Relaxed structures: I4/mcm Mo5Si3(100) on Pnnm CuSe2(010)

2 cells of Mo5Si3(100) on 5 of CuSe2(010), with [001] along [100]; the film is strained by +2.3% and −3.0% in the plane and +0.5% along its normal. The learned potential PET-MAD placed the film on the substrate, for up to three pairs of terminations. DFT then relaxed up to 6 Å on each side of the interface, with the rest of the substrate held and the rest of the film rigid, and the same atoms of each slab alone.

The interface (20 Cu, 60 Mo, 40 Se and 36 Si atoms), relaxed in r2SCAN+rVV10:
156
Lattice="0 5.006 0 -18.6856 0 0 0 0 40.32" pbc="T T F"
Se -14.957 3.913 7.053
Se -11.22 3.913 7.053
Se -7.483 3.913 7.053
Se -3.746 3.913 7.053
Se -0.009 3.913 7.053
Cu -16.825 2.552 7.965
Cu -13.088 2.552 7.965
Cu -9.351 2.552 7.965
Cu -5.614 2.552 7.965
Cu -1.877 2.552 7.965
Se -14.954 0.889 8.327
Se -11.217 0.889 8.327
Se -7.48 0.889 8.327
Se -3.743 0.889 8.327
Se -0.006 0.889 8.327
Se -16.823 3.469 10.246
Se -13.085 3.469 10.246
Se -9.348 3.469 10.246
Se -5.611 3.469 10.246
Se -1.874 3.469 10.246
Cu -14.955 0.02 10.878
Cu -11.218 0.02 10.878
Cu -7.481 0.02 10.878
Cu -3.744 0.02 10.878
Cu -0.007 0.02 10.878
Se -16.821 1.563 11.608
Se -13.084 1.563 11.608
Se -9.347 1.563 11.608
Se -5.609 1.563 11.608
Se -1.872 1.563 11.608
Se -11.24 4.125 13.277
Se -14.993 4.099 13.425
Se -7.403 4.071 13.365
Se -3.723 4.037 13.529
Se -18.674 4.111 13.456
Cu -16.81 2.524 13.861
Cu -5.595 2.463 13.933
Cu -1.846 2.474 13.879
Cu -9.332 2.562 13.966
Cu -13.106 2.595 14.125
Se -11.214 1.04 14.643
Se -18.624 1.104 14.674
Se -7.436 0.967 14.765
Se -3.744 1.041 14.808
Se -15.051 0.992 14.87
Se -9.447 3.325 16.375
Se -13.027 3.729 16.459
Cu -11.136 0.068 16.846
Cu -15.171 4.638 16.886
Cu -7.593 4.759 16.874
Cu -3.654 0.085 17.024
Se -5.581 3.619 17.095
Se -17.077 3.297 17.179
Se -1.481 1.13 17.313
Se -9.322 1.299 17.772
Se -12.637 1.911 18.118
Cu -18.53 4.753 18.155
Se -15.34 1.028 18.919
Se -5.917 1.16 18.878
Se -2.835 3.504 18.894
Mo -6.668 3.636 19.526
Mo -16.323 3.515 19.617
Mo -10.938 1.148 19.743
Mo -1.753 1.069 19.77
Si -8.881 4.818 20.314
Si -18.351 2.311 20.371
Mo -13.616 2.341 20.422
Si -8.874 2.407 20.383
Si -18.339 4.816 20.437
Mo -13.605 4.756 20.532
Mo -4.309 2.317 20.602
Mo -4.298 4.861 20.59
Mo -16.238 1.059 21.246
Mo -6.86 1.105 21.249
Mo -11.071 3.642 21.177
Mo -1.744 3.569 21.224
Si -12.071 1.112 22.05
Si -15.228 3.533 22.042
Si -5.908 3.607 22.078
Si -2.732 1.075 22.153
Mo -9.647 1.093 22.587
Mo -0.334 1.066 22.613
Mo -17.611 3.556 22.589
Mo -8.283 3.624 22.639
Mo -14.348 1.071 23.138
Mo -12.953 3.575 23.138
Mo -5.025 1.087 23.2
Mo -3.625 3.582 23.187
Si -16.762 1.061 23.711
Si -7.424 1.091 23.712
Si -10.543 3.592 23.664
Si -1.192 3.591 23.699
Mo -11.552 1.087 24.533
Mo -2.215 1.08 24.588
Mo -15.738 3.583 24.551
Mo -6.398 3.589 24.57
Mo -18.319 2.332 25.293
Si -13.653 2.333 25.306
Mo -8.976 2.332 25.293
Si -4.31 2.333 25.306
Mo -18.321 4.835 25.317
Si -13.651 4.837 25.304
Mo -8.978 4.835 25.317
Si -4.308 4.837 25.304
Mo -15.747 1.078 26.061
Mo -6.405 1.078 26.061
Mo -11.555 3.584 26.058
Mo -2.212 3.584 26.058
Si -10.552 1.115 26.91
Si -1.209 1.115 26.91
Si -16.746 3.546 26.912
Si -7.403 3.546 26.912
Mo -12.953 1.079 27.471
Mo -3.61 1.079 27.471
Mo -14.344 3.582 27.474
Mo -5.001 3.582 27.474
Mo -17.623 1.078 27.983
Mo -8.28 1.078 27.983
Mo -9.676 3.587 27.98
Mo -0.333 3.587 27.98
Si -15.211 1.06 28.512
Si -5.868 1.06 28.512
Si -12.085 3.573 28.514
Si -2.742 3.573 28.514
Mo -11.124 1.087 29.404
Mo -1.781 1.087 29.404
Mo -16.18 3.59 29.404
Mo -6.838 3.59 29.404
Si -18.314 2.391 30.103
Si -8.971 2.391 30.103
Si -18.335 4.894 30.104
Si -8.992 4.894 30.104
Mo -13.633 2.276 30.162
Mo -4.29 2.276 30.162
Mo -13.67 4.777 30.166
Mo -4.327 4.777 30.166
Mo -16.238 1.102 30.826
Mo -6.895 1.102 30.826
Mo -11.066 3.604 30.838
Mo -1.723 3.604 30.838
Si -12.08 0.914 31.919
Si -2.737 0.914 31.919
Si -15.217 3.392 31.936
Si -5.874 3.392 31.936
Mo -9.662 1.28 32.215
Mo -0.319 1.28 32.215
Mo -17.632 3.789 32.217
Mo -8.289 3.789 32.217
Mo -14.481 0.805 32.602
Mo -5.138 0.805 32.602
Mo -12.815 3.319 32.611
Mo -3.472 3.319 32.611
Si -16.76 1.515 33.324
Si -7.417 1.515 33.324
Si -10.521 4.002 33.33
Si -1.178 4.002 33.33

The strained slab of I4/mcm Mo5Si3(100) alone (60 Mo and 36 Si atoms), relaxed in r2SCAN+rVV10:
96
Lattice="0 5.006 0 -18.6856 0 0 0 0 26.88" pbc="T T F"
Mo -11.13 1.078 6.795
Mo -1.787 1.078 6.795
Mo -16.148 3.581 6.795
Mo -6.805 3.581 6.795
Si -18.314 2.336 6.978
Si -8.972 2.336 6.978
Si -18.306 4.839 6.97
Si -8.963 4.839 6.97
Mo -13.639 2.339 7.383
Mo -4.296 2.339 7.383
Mo -13.637 4.843 7.383
Mo -4.294 4.843 7.383
Mo -16.172 1.088 7.957
Mo -6.829 1.088 7.957
Mo -11.105 3.594 7.958
Mo -1.762 3.594 7.958
Si -12.105 1.093 8.987
Si -2.762 1.093 8.987
Si -15.171 3.594 8.986
Si -5.828 3.594 8.986
Mo -9.62 1.08 9.281
Mo -0.277 1.08 9.281
Mo -17.657 3.592 9.28
Mo -8.314 3.592 9.28
Mo -14.398 1.092 9.954
Mo -5.055 1.092 9.954
Mo -12.879 3.594 9.955
Mo -3.537 3.594 9.955
Si -16.771 1.084 10.467
Si -7.428 1.084 10.467
Si -10.505 3.603 10.468
Si -1.162 3.603 10.468
Mo -15.751 3.595 11.35
Mo -6.409 3.595 11.35
Mo -11.527 1.09 11.351
Mo -2.184 1.09 11.351
Mo -18.307 2.341 12.069
Si -13.642 2.342 12.083
Mo -8.964 2.341 12.069
Si -4.299 2.342 12.083
Mo -18.309 4.844 12.093
Si -13.64 4.846 12.081
Mo -8.966 4.844 12.093
Si -4.297 4.846 12.081
Mo -15.736 1.087 12.837
Mo -6.393 1.087 12.837
Mo -11.543 3.593 12.835
Mo -2.2 3.593 12.835
Si -10.541 1.124 13.687
Si -1.198 1.124 13.687
Si -16.734 3.556 13.689
Si -7.391 3.556 13.689
Mo -12.942 1.088 14.248
Mo -3.599 1.088 14.248
Mo -14.333 3.591 14.251
Mo -4.99 3.591 14.251
Mo -17.612 1.087 14.76
Mo -8.269 1.087 14.76
Mo -9.665 3.596 14.757
Mo -0.322 3.596 14.757
Si -15.2 1.069 15.289
Si -5.857 1.069 15.289
Si -12.074 3.582 15.291
Si -2.731 3.582 15.291
Mo -11.112 1.096 16.181
Mo -1.77 1.096 16.181
Mo -16.169 3.599 16.181
Mo -6.826 3.599 16.181
Mo -13.622 2.285 16.938
Mo -4.279 2.285 16.938
Si -18.303 2.4 16.88
Si -8.96 2.4 16.88
Mo -13.658 4.786 16.943
Mo -4.315 4.786 16.943
Si -18.324 4.903 16.88
Si -8.981 4.903 16.88
Mo -16.227 1.111 17.603
Mo -6.884 1.111 17.603
Mo -11.054 3.613 17.615
Mo -1.712 3.613 17.615
Si -12.069 0.923 18.695
Si -2.726 0.923 18.695
Si -15.206 3.401 18.712
Si -5.863 3.401 18.712
Mo -9.651 1.289 18.992
Mo -0.308 1.289 18.992
Mo -17.621 3.798 18.993
Mo -8.278 3.798 18.993
Mo -14.47 0.814 19.378
Mo -5.127 0.814 19.378
Mo -12.804 3.328 19.388
Mo -3.461 3.328 19.388
Si -16.748 1.524 20.1
Si -7.406 1.524 20.1
Si -10.51 4.011 20.106
Si -1.167 4.011 20.106

The interface (20 Cu, 60 Mo, 40 Se and 36 Si atoms), relaxed in r2SCAN+rVV10:
156
Lattice="0 5.006 0 -18.6856 0 0 0 0 40.32" pbc="T T F"
Se -14.957 3.913 6.836
Se -11.22 3.913 6.836
Se -7.483 3.913 6.836
Se -3.746 3.913 6.836
Se -0.009 3.913 6.836
Cu -16.825 2.552 7.748
Cu -13.088 2.552 7.748
Cu -9.351 2.552 7.748
Cu -5.614 2.552 7.748
Cu -1.877 2.552 7.748
Se -14.954 0.889 8.109
Se -11.217 0.889 8.109
Se -7.48 0.889 8.109
Se -3.743 0.889 8.109
Se -0.006 0.889 8.109
Se -16.823 3.469 10.028
Se -13.085 3.469 10.028
Se -9.348 3.469 10.028
Se -5.611 3.469 10.028
Se -1.874 3.469 10.028
Cu -14.955 0.02 10.66
Cu -11.218 0.02 10.66
Cu -7.481 0.02 10.66
Cu -3.744 0.02 10.66
Cu -0.007 0.02 10.66
Se -16.821 1.563 11.39
Se -13.084 1.563 11.39
Se -9.347 1.563 11.39
Se -5.609 1.563 11.39
Se -1.872 1.563 11.39
Se -7.436 4.093 13.014
Se -11.324 4.095 13.122
Se -3.784 4.124 13.148
Se -18.605 4.059 13.152
Se -14.975 4.084 13.321
Cu -5.582 2.517 13.649
Cu -16.795 2.433 13.728
Cu -9.413 2.537 13.683
Cu -1.848 2.58 13.881
Cu -13.129 2.54 14.019
Se -7.486 1.045 14.23
Se -18.619 0.937 14.582
Se -11.222 0.983 14.553
Se -3.748 1.035 14.56
Se -14.986 0.991 14.719
Se -8.996 3.285 16.011
Se -1.816 3.143 16.316
Cu -10.95 4.516 16.412
Se -13.072 3.622 16.535
Cu -3.52 4.672 16.52
Cu -18.672 4.593 16.592
Se -5.68 3.788 16.741
Se -16.595 3.397 16.842
Se -6.989 0.847 17.051
Cu -14.872 0.035 17.316
Se -13.347 1.749 18.22
Cu -9.792 3.11 18.213
Se -10.103 0.629 18.502
Se -0.658 0.828 18.558
Se -3.962 1.224 18.575
Mo -6.242 2.421 18.934
Mo -15.73 2.241 19.026
Mo -17.072 4.626 19.008
Mo -7.708 4.741 19.122
Si -18.111 2.351 19.935
Si -14.737 4.745 19.911
Si -5.231 4.703 19.929
Si -8.588 2.309 19.998
Mo -13.801 2.221 20.76
Mo -4.429 2.273 20.88
Mo -9.614 4.721 20.87
Mo -0.251 4.772 20.872
Si -11.693 0.993 21.424
Si -11.711 3.478 21.361
Si -2.341 3.527 21.383
Mo -16.392 1.036 21.518
Mo -6.968 0.967 21.532
Si -2.341 1.016 21.489
Mo -16.349 3.522 21.595
Mo -6.975 3.496 21.628
Mo -9.598 2.25 22.314
Mo -0.263 2.294 22.332
Mo -13.782 4.747 22.269
Mo -4.421 4.751 22.338
Si -14.784 2.231 23.16
Si -5.432 2.234 23.203
Si -17.913 4.777 23.189
Si -8.568 4.776 23.183
Mo -12.368 2.258 23.678
Mo -3.016 2.289 23.706
Mo -10.995 4.742 23.68
Mo -1.652 4.753 23.701
Mo -7.723 2.248 24.223
Mo -17.058 2.261 24.231
Mo -15.63 4.778 24.224
Mo -6.293 4.766 24.248
Si -10.127 2.247 24.786
Si -0.774 2.247 24.8
Si -13.234 4.771 24.772
Si -3.892 4.781 24.803
Mo -14.256 2.262 25.637
Mo -4.914 2.262 25.637
Mo -18.45 4.76 25.637
Mo -9.107 4.76 25.637
Si -16.352 1.01 26.389
Mo -11.679 1.008 26.402
Si -7.009 1.01 26.389
Mo -2.336 1.008 26.402
Si -16.354 3.512 26.391
Mo -11.677 3.511 26.378
Si -7.011 3.512 26.391
Mo -2.334 3.511 26.378
Mo -18.448 2.257 27.145
Mo -9.105 2.257 27.145
Mo -14.256 4.763 27.143
Mo -4.913 4.763 27.143
Si -13.253 2.294 27.995
Si -3.91 2.294 27.995
Si -10.104 4.726 27.997
Si -0.761 4.726 27.997
Mo -15.639 2.261 28.537
Mo -6.297 2.261 28.537
Mo -17.061 4.762 28.539
Mo -7.719 4.762 28.539
Mo -11.033 2.256 29.105
Mo -1.69 2.256 29.105
Mo -12.326 4.764 29.101
Mo -2.983 4.764 29.101
Si -17.936 2.259 29.572
Si -8.593 2.259 29.572
Si -14.765 4.757 29.57
Si -5.422 4.757 29.57
Mo -13.779 2.26 30.479
Mo -4.436 2.26 30.479
Mo -9.586 4.763 30.478
Mo -0.243 4.763 30.478
Mo -16.35 1.008 31.198
Mo -7.007 1.008 31.198
Mo -16.352 3.511 31.202
Mo -7.009 3.511 31.202
Si -11.682 1.01 31.416
Si -2.339 1.01 31.416
Si -11.677 3.512 31.413
Si -2.334 3.512 31.413
Mo -9.533 2.252 31.905
Mo -0.19 2.252 31.905
Mo -13.826 4.759 31.901
Mo -4.484 4.759 31.901
Si -14.634 2.252 32.903
Si -5.291 2.252 32.903
Si -18.075 4.761 32.908
Si -8.732 4.761 32.908
Mo -17.028 2.26 33.542
Mo -7.685 2.26 33.542
Mo -15.674 4.761 33.539
Mo -6.331 4.761 33.539

The strained slab of I4/mcm Mo5Si3(100) alone (60 Mo and 36 Si atoms), relaxed in r2SCAN+rVV10:
96
Lattice="0 5.006 0 -18.6856 0 0 0 0 28" pbc="T T F"
Mo -15.592 2.285 6.863
Mo -6.25 2.285 6.863
Mo -17.074 4.788 6.861
Mo -7.731 4.788 6.861
Si -18.043 2.283 7.444
Si -8.7 2.284 7.444
Si -14.624 4.787 7.446
Si -5.281 4.787 7.446
Mo -13.822 2.285 8.511
Mo -4.479 2.285 8.511
Mo -9.501 4.787 8.509
Mo -0.158 4.787 8.509
Si -11.662 1.033 8.941
Si -2.319 1.033 8.941
Si -11.661 3.536 8.937
Si -2.319 3.536 8.937
Mo -16.333 1.033 9.185
Mo -6.99 1.033 9.185
Mo -16.334 3.535 9.185
Mo -6.991 3.535 9.185
Mo -9.57 2.284 9.899
Mo -0.227 2.284 9.899
Mo -13.754 4.788 9.901
Mo -4.411 4.788 9.901
Si -14.77 2.285 10.815
Si -5.427 2.285 10.815
Si -17.897 4.787 10.815
Si -8.554 4.787 10.815
Mo -12.327 2.287 11.276
Mo -2.984 2.287 11.276
Mo -10.997 4.785 11.274
Mo -1.654 4.785 11.274
Mo -17.067 2.284 11.839
Mo -7.725 2.284 11.839
Mo -15.599 4.787 11.839
Mo -6.256 4.787 11.839
Si -10.112 2.273 12.394
Si -0.769 2.273 12.394
Si -13.21 4.798 12.396
Si -3.867 4.798 12.396
Mo -14.238 2.287 13.245
Mo -4.895 2.287 13.245
Mo -18.431 4.785 13.245
Mo -9.088 4.785 13.245
Si -16.334 1.034 13.997
Mo -11.66 1.033 14.01
Si -6.991 1.034 13.997
Mo -2.317 1.033 14.01
Si -16.336 3.537 13.999
Mo -11.658 3.536 13.985
Si -6.993 3.537 13.999
Mo -2.315 3.536 13.985
Mo -18.43 2.281 14.753
Mo -9.087 2.281 14.753
Mo -14.237 4.787 14.751
Mo -4.894 4.787 14.751
Si -13.235 2.319 15.603
Si -3.892 2.319 15.603
Si -10.085 4.75 15.605
Si -0.742 4.75 15.605
Mo -15.621 2.286 16.145
Mo -6.278 2.286 16.145
Mo -17.043 4.787 16.147
Mo -7.7 4.787 16.147
Mo -11.015 2.281 16.712
Mo -1.672 2.281 16.712
Mo -12.307 4.789 16.709
Mo -2.965 4.789 16.709
Si -17.917 2.284 17.18
Si -8.575 2.284 17.18
Si -14.747 4.782 17.178
Si -5.404 4.782 17.178
Mo -13.76 2.285 18.087
Mo -4.417 2.285 18.087
Mo -9.567 4.788 18.086
Mo -0.225 4.788 18.086
Mo -16.331 1.032 18.806
Mo -6.989 1.032 18.806
Mo -16.334 3.536 18.81
Mo -6.991 3.536 18.81
Si -11.664 1.034 19.024
Si -2.321 1.034 19.024
Si -11.659 3.536 19.021
Si -2.316 3.536 19.021
Mo -9.514 2.276 19.513
Mo -0.172 2.276 19.513
Mo -13.808 4.783 19.509
Mo -4.465 4.783 19.509
Si -14.615 2.277 20.511
Si -5.272 2.277 20.511
Si -18.057 4.786 20.516
Si -8.714 4.786 20.516
Mo -17.009 2.284 21.15
Mo -7.666 2.284 21.15
Mo -15.656 4.785 21.147
Mo -6.313 4.785 21.147

The interface (20 Cu, 60 Mo, 40 Se and 36 Si atoms), relaxed in r2SCAN+rVV10:
156
Lattice="0 5.006 0 -18.6856 0 0 0 0 40.32" pbc="T T F"
Se -14.957 3.913 7.255
Se -11.22 3.913 7.255
Se -7.483 3.913 7.255
Se -3.746 3.913 7.255
Se -0.009 3.913 7.255
Cu -16.825 2.552 8.167
Cu -13.088 2.552 8.167
Cu -9.351 2.552 8.167
Cu -5.614 2.552 8.167
Cu -1.877 2.552 8.167
Se -14.954 0.889 8.528
Se -11.217 0.889 8.528
Se -7.48 0.889 8.528
Se -3.743 0.889 8.528
Se -0.006 0.889 8.528
Se -16.823 3.469 10.448
Se -13.085 3.469 10.448
Se -9.348 3.469 10.448
Se -5.611 3.469 10.448
Se -1.874 3.469 10.448
Cu -14.955 0.02 11.079
Cu -11.218 0.02 11.079
Cu -7.481 0.02 11.079
Cu -3.744 0.02 11.079
Cu -0.007 0.02 11.079
Se -16.821 1.563 11.81
Se -13.084 1.563 11.81
Se -9.347 1.563 11.81
Se -5.609 1.563 11.81
Se -1.872 1.563 11.81
Se -7.5 4.17 13.441
Se -18.665 4.038 13.529
Se -11.256 4.058 13.54
Se -3.688 3.993 13.569
Se -14.955 4.132 13.585
Cu -16.81 2.523 14.052
Cu -13.074 2.489 14.088
Cu -1.891 2.391 14.244
Cu -5.544 2.532 14.193
Cu -9.335 2.582 14.19
Se -7.426 1.083 14.81
Se -18.633 0.932 14.915
Se -14.983 1.108 14.928
Se -11.234 0.95 14.962
Se -3.678 0.773 15.095
Se -5.7 3.256 16.546
Se -9.296 3.581 16.574
Se -1.969 3.093 16.667
Cu -15.311 4.696 16.718
Cu -0.15 4.615 16.887
Cu -7.311 4.96 16.921
Cu -11.335 4.618 16.952
Se -17.006 3.186 17.227
Se -13.358 3.431 17.176
Cu -3.776 4.418 17.344
Se -8.623 1.82 18.139
Se -1.097 1.224 18.345
Se -11.601 1.236 18.63
Se -5.561 0.872 18.709
Se -15.082 0.932 18.893
Si -17.142 3.192 19.542
Si -13.642 4.027 19.471
Si -4.251 4.047 19.624
Si -7.583 2.919 19.848
Mo -10.035 2.235 20.33
Mo -1.96 4.815 20.294
Mo -11.376 4.58 20.425
Mo -0.554 2.253 20.512
Mo -14.723 2.333 20.947
Mo -5.312 2.255 20.88
Mo -15.884 4.747 20.934
Mo -6.536 4.81 20.861
Si -18.337 4.743 21.247
Si -8.987 4.763 21.213
Si -12.302 2.221 21.34
Si -2.903 2.274 21.272
Mo -3.82 4.751 22.124
Mo -8.016 2.245 22.242
Mo -17.353 2.262 22.169
Mo -13.197 4.767 22.192
Mo -10.605 0.989 22.931
Mo -10.581 3.493 22.945
Mo -1.277 3.518 22.949
Si -15.286 1.014 23.017
Si -5.926 1.01 22.994
Mo -1.28 0.999 22.966
Si -5.94 3.52 22.997
Si -15.288 3.526 23.07
Mo -13.189 2.26 23.724
Mo -3.829 2.276 23.674
Mo -8.049 4.748 23.689
Mo -17.406 4.769 23.689
Si -9.047 2.236 24.575
Si -18.395 2.269 24.562
Si -12.174 4.744 24.558
Si -2.85 4.769 24.562
Mo -15.981 2.261 25.134
Mo -6.638 2.261 25.134
Mo -14.589 4.763 25.131
Mo -5.247 4.763 25.131
Mo -11.312 2.265 25.64
Mo -1.97 2.265 25.64
Mo -9.917 4.763 25.643
Mo -0.574 4.763 25.643
Si -13.711 2.229 26.202
Si -4.368 2.229 26.202
Si -16.859 4.796 26.204
Si -7.516 4.796 26.204
Mo -17.863 2.265 27.054
Mo -8.521 2.265 27.054
Mo -12.714 4.763 27.055
Mo -3.371 4.763 27.055
Mo -15.286 1.011 27.819
Si -10.616 1.012 27.807
Mo -5.943 1.011 27.819
Si -1.273 1.012 27.807
Mo -15.284 3.514 27.795
Si -10.618 3.515 27.809
Mo -5.941 3.514 27.795
Si -1.275 3.515 27.809
Mo -12.721 2.26 28.526
Mo -3.378 2.26 28.526
Mo -17.854 4.764 28.525
Mo -8.511 4.764 28.525
Si -16.845 2.273 29.436
Si -7.502 2.273 29.436
Si -13.726 4.754 29.439
Si -4.383 4.754 29.439
Mo -9.898 2.263 29.931
Mo -0.555 2.263 29.931
Mo -11.33 4.766 29.933
Mo -1.987 4.766 29.933
Mo -14.637 2.26 30.559
Mo -5.294 2.26 30.559
Mo -15.936 4.759 30.556
Mo -6.593 4.759 30.556
Si -12.177 2.266 30.91
Si -2.834 2.266 30.91
Si -18.392 4.767 30.91
Si -9.05 4.767 30.91
Mo -17.41 2.261 31.935
Mo -8.067 2.261 31.935
Mo -13.163 4.761 31.938
Mo -3.821 4.761 31.938
Mo -10.612 1.013 32.487
Mo -1.27 1.013 32.487
Mo -10.614 3.516 32.484
Mo -1.271 3.516 32.484
Si -15.29 1.004 32.834
Si -5.947 1.004 32.834
Si -15.282 3.508 32.836
Si -5.939 3.508 32.836
Mo -13.09 2.245 33.114
Mo -3.747 2.245 33.114
Mo -17.48 4.749 33.117
Mo -8.138 4.749 33.117

The strained slab of I4/mcm Mo5Si3(100) alone (60 Mo and 36 Si atoms), relaxed in r2SCAN+rVV10:
96
Lattice="0 5.006 0 -18.6856 0 0 0 0 26.88" pbc="T T F"
Si -16.691 2.259 6.697
Si -7.35 2.257 6.697
Si -13.86 4.758 6.696
Si -4.518 4.758 6.696
Mo -9.711 2.244 7.436
Mo -0.369 2.238 7.436
Mo -2.156 4.746 7.436
Mo -11.499 4.752 7.436
Mo -14.518 2.264 7.875
Mo -5.175 2.265 7.875
Mo -16.034 4.768 7.874
Mo -6.692 4.769 7.875
Si -12.1 2.255 8.273
Si -2.758 2.252 8.273
Si -18.452 4.751 8.273
Si -9.11 4.755 8.273
Mo -17.369 2.26 9.205
Mo -8.026 2.261 9.205
Mo -13.183 4.762 9.204
Mo -3.841 4.761 9.204
Si -15.277 1.009 9.964
Mo -10.605 1.007 9.985
Si -5.934 1.01 9.964
Mo -1.262 1.005 9.985
Si -15.277 3.512 9.964
Mo -10.605 3.51 9.985
Si -5.934 3.513 9.964
Mo -1.262 3.509 9.985
Mo -13.175 2.257 10.691
Mo -3.832 2.256 10.69
Mo -17.378 4.764 10.692
Mo -8.035 4.764 10.692
Si -18.377 2.26 11.575
Si -9.034 2.26 11.575
Si -12.174 4.763 11.575
Si -2.831 4.762 11.575
Mo -15.971 2.261 12.123
Mo -6.628 2.261 12.123
Mo -14.58 4.763 12.119
Mo -5.237 4.763 12.119
Mo -11.303 2.265 12.628
Mo -1.96 2.265 12.628
Mo -9.907 4.762 12.631
Mo -0.564 4.762 12.631
Si -13.701 2.228 13.19
Si -4.359 2.228 13.19
Si -16.849 4.796 13.192
Si -7.506 4.796 13.192
Mo -17.854 2.265 14.043
Mo -8.511 2.265 14.043
Mo -12.704 4.763 14.043
Mo -3.361 4.763 14.043
Mo -15.276 1.011 14.807
Si -10.607 1.012 14.795
Mo -5.933 1.011 14.807
Si -1.264 1.012 14.795
Mo -15.274 3.514 14.783
Si -10.608 3.515 14.797
Mo -5.931 3.514 14.783
Si -1.266 3.515 14.797
Mo -12.711 2.26 15.514
Mo -3.368 2.26 15.514
Mo -17.844 4.764 15.514
Mo -8.502 4.764 15.514
Si -16.835 2.273 16.424
Si -7.492 2.273 16.424
Si -13.716 4.754 16.427
Si -4.373 4.754 16.427
Mo -9.888 2.263 16.919
Mo -0.545 2.263 16.919
Mo -11.321 4.766 16.921
Mo -1.978 4.766 16.921
Mo -14.627 2.26 17.547
Mo -5.284 2.26 17.547
Mo -15.927 4.759 17.545
Mo -6.584 4.759 17.545
Si -12.167 2.266 17.899
Si -2.825 2.266 17.899
Si -18.383 4.767 17.898
Si -9.04 4.767 17.898
Mo -17.4 2.261 18.923
Mo -8.057 2.261 18.923
Mo -13.154 4.761 18.926
Mo -3.811 4.761 18.926
Mo -10.603 1.012 19.475
Mo -1.26 1.012 19.475
Mo -10.604 3.516 19.473
Mo -1.261 3.516 19.473
Si -15.281 1.004 19.822
Si -5.938 1.004 19.822
Si -15.272 3.508 19.824
Si -5.929 3.508 19.824
Mo -13.08 2.245 20.102
Mo -3.738 2.245 20.102
Mo -17.471 4.749 20.105
Mo -8.128 4.749 20.105
